Relaxed structures from a DFT study of the aqueous cleavage of the Si-Si bond of Si(SiH3)(CH3)(OH)-SiH3 (a cluster model of silicon with carbon) by HF; 3 further explicit waters

They can include metastable forms and fragments. Learned potentials proposed many of the starting structures.

The reactants' complex (1 C, 1 F, 17 H, 4 O and 3 Si atoms, singlet), relaxed in B3LYP-D4 in a continuum of water:
26
pbc="F F F"
C -2.549 -1.313 -0.448
Si -1.399 0.12 -0.127
O -0.192 0.041 -1.29
Si -0.43 -0.039 2.017
Si -2.513 2.188 -0.31
F 3.502 0.731 0.55
O 1.303 -2.24 -1.245
O 1.673 1.949 -1.069
O 3.026 -1.618 0.676
H -3.366 -1.32 0.291
H -2.007 -2.27 -0.373
H -2.992 -1.239 -1.455
H 0.501 0.759 -1.247
H 0.535 1.07 2.25
H 0.304 -1.324 2.191
H -1.476 0.037 3.076
H -1.553 3.316 -0.156
H -3.179 2.333 -1.634
H -3.553 2.326 0.747
H 0.749 -1.427 -1.352
H 1.726 -2.38 -2.106
H 2.383 -1.873 -0.053
H 1.301 2.712 -0.6
H 2.344 1.574 -0.457
H 2.576 -1.833 1.509
H 3.286 -0.279 0.616

The products' complex (1 C, 1 F, 17 H, 4 O and 3 Si atoms, singlet), relaxed in B3LYP-D4 in a continuum of water:
26
pbc="F F F"
C -1.762 2.36 0.786
Si -1.803 0.519 0.907
O -1.234 -0.116 -0.494
Si -0.751 -0.428 2.789
Si 2.518 0.452 0.46
F -3.38 0.075 1.03
O 1.443 -1.732 -2.672
O -0.336 -2.579 -0.779
O 0.417 0.821 -2.484
H -2.304 2.697 -0.113
H -2.228 2.821 1.671
H -0.72 2.711 0.719
H -0.939 -1.075 -0.545
H -1.557 -0.176 4.014
H 0.597 0.167 2.988
H -0.597 -1.897 2.614
H 3.339 0.563 -0.771
H 1.545 1.568 0.514
H 3.407 0.521 1.647
H -0.113 1.092 -3.249
H 0.158 -2.852 0.009
H 1.275 -2.096 -3.554
H 0.354 -2.378 -1.462
H 1.797 -0.841 0.464
H -0.238 0.604 -1.781
H 1.113 -0.8 -2.708

An intermediate (1 C, 1 F, 17 H, 4 O and 3 Si atoms, singlet), relaxed in B3LYP-D4 in a continuum of water:
26
pbc="F F F"
C 1.166 -2.711 0.991
Si 0.348 -1.109 0.431
O 0.538 0.309 1.424
Si -0.718 -0.965 -1.67
Si -1.845 -1.654 1.49
F 1.875 -0.51 -0.374
O 2.234 1.797 -1.596
O -1.623 3.091 -0.564
O 0.756 2.6 0.33
H 1.286 -2.703 2.088
H 0.521 -3.57 0.743
H 2.155 -2.872 0.534
H -1.903 2.33 -1.1
H 0.142 -1.07 -2.887
H -1.424 0.349 -1.776
H -1.784 -2.003 -1.808
H -3.001 -0.782 1.082
H -1.893 -1.599 2.995
H -2.317 -3.041 1.167
H -1.669 3.852 -1.165
H 1.37 2.409 -0.473
H 2.216 0.876 -1.233
H -0.169 2.823 -0.038
H -0.096 0.379 2.152
H 0.673 1.691 0.815
H 3.161 2.079 -1.558

An intermediate (1 C, 1 F, 17 H, 4 O and 3 Si atoms, singlet), relaxed in B3LYP-D4 in a continuum of water:
26
pbc="F F F"
C -1.544 -2.256 0.068
Si -1.526 -0.749 -1.003
O 0.009 -0.166 -1.121
Si -3.034 0.95 -0.392
Si 0.439 2.962 -1.095
F -1.971 -1.23 -2.509
O 2.921 1.313 1.106
O 1.614 -2.687 1.851
O 2.151 -0.908 0.054
H -0.797 -2.989 -0.281
H -2.537 -2.733 0.06
H -1.303 -1.978 1.108
H 0.134 0.892 -1.184
H -3.159 1.977 -1.457
H -4.379 0.353 -0.161
H -2.595 1.606 0.867
H 0.863 3.8 -2.291
H -0.614 3.895 -0.523
H 1.584 3.367 -0.161
H 2.413 2.024 0.662
H 2.465 -0.048 0.516
H 2.695 1.396 2.047
H 0.732 -3.06 1.687
H 2.218 -3.446 1.816
H 1.275 -0.672 -0.429
H 1.945 -1.611 0.765
